Relaxed surfaces of CdBe4Te5 (I-4)

Miller indices refer to the conventional cell with roughly a = 9.2 Å, c = 5.8 Å. A slab's termination, or an adsorbate's site, needn't be the most stable one. Unless it was free, the lattice is the bulk crystal's, which may come from another functional.

A (210) slab (20 Be, 5 Cd and 25 Te atoms), relaxed in r2SCAN:
50
Lattice="5.8536 0 0 0 20.5658 0 0 0 22.9932" pbc="T T F"
Te 4.05 20.47 6.986
Te 4.56 8.521 7.2
Te 4.63 3.806 7.262
Te 4.315 12.403 7.359
Te 4.383 16.445 7.378
Cd 3.277 6.151 7.747
Be 3.25 1.968 7.866
Be 3.245 10.366 7.923
Be 3.2 18.44 7.884
Be 3.216 14.435 7.964
Te 1.218 14.371 9.244
Be 5.773 12.286 9.338
Cd 5.66 20.564 9.292
Be 5.742 4.085 9.436
Be 5.716 8.3 9.361
Te 1.385 10.296 9.428
Be 5.775 16.449 9.408
Te 1.52 2.212 9.496
Te 1.166 6.189 9.538
Te 1.495 18.334 9.516
Te 4.146 8.203 11.304
Be 2.795 6.134 11.41
Be 2.854 10.29 11.421
Te 4.289 4.113 11.497
Te 4.502 12.143 11.46
Cd 2.866 14.396 11.497
Te 4.502 16.649 11.534
Be 2.795 2.092 11.583
Be 2.854 18.502 11.572
Te 4.146 0.023 11.689
Te 1.166 2.037 13.455
Te 1.52 6.015 13.497
Te 1.495 10.458 13.478
Be 5.742 4.141 13.557
Be 5.775 12.343 13.585
Te 1.385 18.496 13.565
Be 5.716 20.492 13.632
Cd 5.66 8.229 13.701
Te 1.218 14.421 13.749
Be 5.773 16.507 13.655
Be 3.216 14.357 15.03
Be 3.25 6.258 15.127
Be 3.2 10.352 15.109
Be 3.245 18.426 15.07
Cd 3.277 2.075 15.246
Te 4.383 12.347 15.615
Te 4.315 16.389 15.634
Te 4.63 4.42 15.731
Te 4.56 20.271 15.793
Te 4.05 8.322 16.007

A (132) slab (20 Be, 5 Cd and 25 Te atoms), relaxed in r2SCAN with the first 10 atoms held:
50
Lattice="7.1317 0 0 -2.3272 16.8273 0 0 0 23.0828" pbc="T T F"
Te 1.094 4.27 11.316
Be 5.933 3.428 11.541
Te 3.561 7.32 11.528
Be -1.104 13.481 11.504
Be 1.169 6.719 11.579
Cd 3.603 10.107 11.55
Te -0.901 11.038 11.591
Te 1.239 14.314 11.55
Be 1.284 16.8 11.577
Te 5.855 0.972 11.767
Te 5.71 0.905 6.978
Te 1.219 3.778 7.253
Te 3.977 7.634 7.324
Te -1.063 10.921 7.387
Te 1.237 14.322 7.433
Cd 1.542 6.452 7.801
Be 6.158 3.059 7.889
Be 3.987 9.929 7.945
Be 1.496 16.652 7.928
Be -0.814 13.21 7.989
Te 2.307 10.998 9.248
Cd 7.002 0.088 9.342
Be 2.4 3.371 9.379
Be 2.354 13.452 9.45
Te 4.748 4.219 9.465
Be 4.799 6.734 9.457
Be 0.016 10.14 9.454
Te 4.739 14.117 9.495
Te 2.545 0.922 9.593
Te -0.067 7.69 9.678
Te 4.705 14.383 13.41
Te 2.36 0.642 13.614
Te 4.968 4.322 13.596
Be 4.801 6.751 13.607
Te 0.013 7.6 13.566
Be 7.101 0.009 13.682
Cd 2.305 3.442 13.741
Be 0.04 10.088 13.709
Be 2.407 13.556 13.667
Te 2.303 11.059 13.863
Be 3.853 9.792 15.141
Be 1.677 16.665 15.149
Be 6.335 3.234 15.207
Be 1.442 6.534 15.154
Cd -0.78 13.236 15.315
Te 3.588 7.478 15.623
Te 6.067 0.903 15.739
Te -1.141 10.555 15.812
Te 1.653 14.409 15.851
Te 1.082 4.377 16.102

A (310) slab (32 Be, 8 Cd and 40 Te atoms), relaxed in r2SCAN with the first 26 atoms held:
80
Lattice="11.7072 0 0 2.9268 14.5422 0 0 0 26.0138" pbc="T T F"
Be 5.842 0.524 11.25
Be 11.695 0.524 11.25
Te 4.39 13.088 11.553
Te 10.244 13.088 11.553
Be 2.915 11.11 11.855
Be 8.768 11.11 11.855
Te 4.208 9.061 12.323
Te 10.062 9.061 12.323
Be 2.939 6.969 12.483
Be 8.793 6.969 12.483
Te 4.572 5.133 12.671
Te 10.426 5.133 12.671
Cd 2.927 2.908 13.007
Cd 8.78 2.908 13.007
Te 4.572 0.684 13.343
Te 10.426 0.684 13.343
Be 5.866 13.391 13.531
Be 11.719 13.391 13.531
Te 7.135 11.298 13.691
Te 12.989 11.298 13.691
Be 5.842 9.25 14.159
Be 11.695 9.25 14.159
Te 1.463 7.271 14.461
Te 7.317 7.271 14.461
Be 5.842 5.293 14.764
Be 11.695 5.293 14.764
Cd 13.495 12.801 7.341
Te 4.526 12.254 7.384
Te 10.631 12.515 7.446
Te 10.082 8.32 7.633
Te 4.202 8.247 7.712
Be 9.422 10.54 8.183
Be 3.405 10.376 8.313
Te 4.453 4.335 8.603
Te 10.303 4.394 8.587
Be 9.145 6.468 8.819
Be 3.301 6.383 8.857
Te 4.368 0.343 9.247
Te 10.154 0.396 9.352
Be 9.079 2.54 9.449
Be 3.292 2.429 9.481
Be 5.809 12.972 9.507
Be 11.651 12.943 9.603
Te 7.533 11.021 9.68
Te 13.299 10.891 9.858
Cd 11.574 8.674 9.979
Cd 5.818 8.802 9.973
Te 1.579 6.515 10.469
Te 7.438 6.556 10.456
Be 11.708 4.638 10.608
Be 5.843 4.671 10.6
Te 1.286 2.56 10.771
Te 7.126 2.585 10.781
Te 1.29 3.247 15.242
Te 7.12 3.242 15.232
Be 5.832 1.161 15.411
Be 11.718 1.164 15.408
Te 10.362 13.843 15.543
Te 4.509 13.804 15.559
Cd 2.89 11.555 16.039
Cd 8.649 11.688 16.037
Te 10.373 9.472 16.153
Te 4.605 9.333 16.338
Be 8.727 7.428 16.407
Be 3.291 3.361 16.543
Be 2.882 7.378 16.511
Be 9.079 3.306 16.554
Te 10.158 5.439 16.659
Te 4.364 5.457 16.769
Be 6.223 13.909 17.191
Be 12.076 13.96 17.162
Te 4.445 1.438 17.419
Te 10.309 1.469 17.418
Be 12.188 9.978 17.7
Be 6.493 9.825 17.833
Te 12.984 12.106 18.309
Te 7.153 12.047 18.375
Te 7.704 7.85 18.567
Te 13.306 8.101 18.631
Cd 10.565 7.568 18.682

A (100) slab (12 Be, 3 Cd and 15 Te atoms), relaxed in r2SCAN:
30
Lattice="5.8536 0 0 0 9.1973 0 0 0 29.2121" pbc="T T F"
Te 1.342 3.282 7.877
Be 0.022 5.024 8.388
Te 4.534 6.752 8.835
Be 0.373 1.924 9.598
Cd 2.931 4.677 9.891
Te 1.494 9.128 10.023
Be 5.789 7.451 10.913
Te 4.473 2.611 11.041
Be 2.857 0.855 11.822
Te 1.251 5.607 11.953
Te 4.175 8.159 12.623
Be 5.828 3.694 12.825
Te 1.6 2.02 13.606
Be 2.872 6.366 13.674
Cd 5.821 0 14.606
Te 4.359 4.599 14.606
Be 2.872 2.831 15.538
Te 1.6 7.177 15.607
Be 5.828 5.503 16.387
Te 4.175 1.038 16.589
Te 1.251 3.59 17.259
Be 2.857 8.343 17.39
Te 4.473 6.586 18.171
Be 5.789 1.746 18.299
Te 1.494 0.069 19.189
Cd 2.931 4.52 19.321
Be 0.373 7.273 19.614
Te 4.534 2.446 20.377
Be 0.022 4.173 20.824
Te 1.342 5.915 21.335
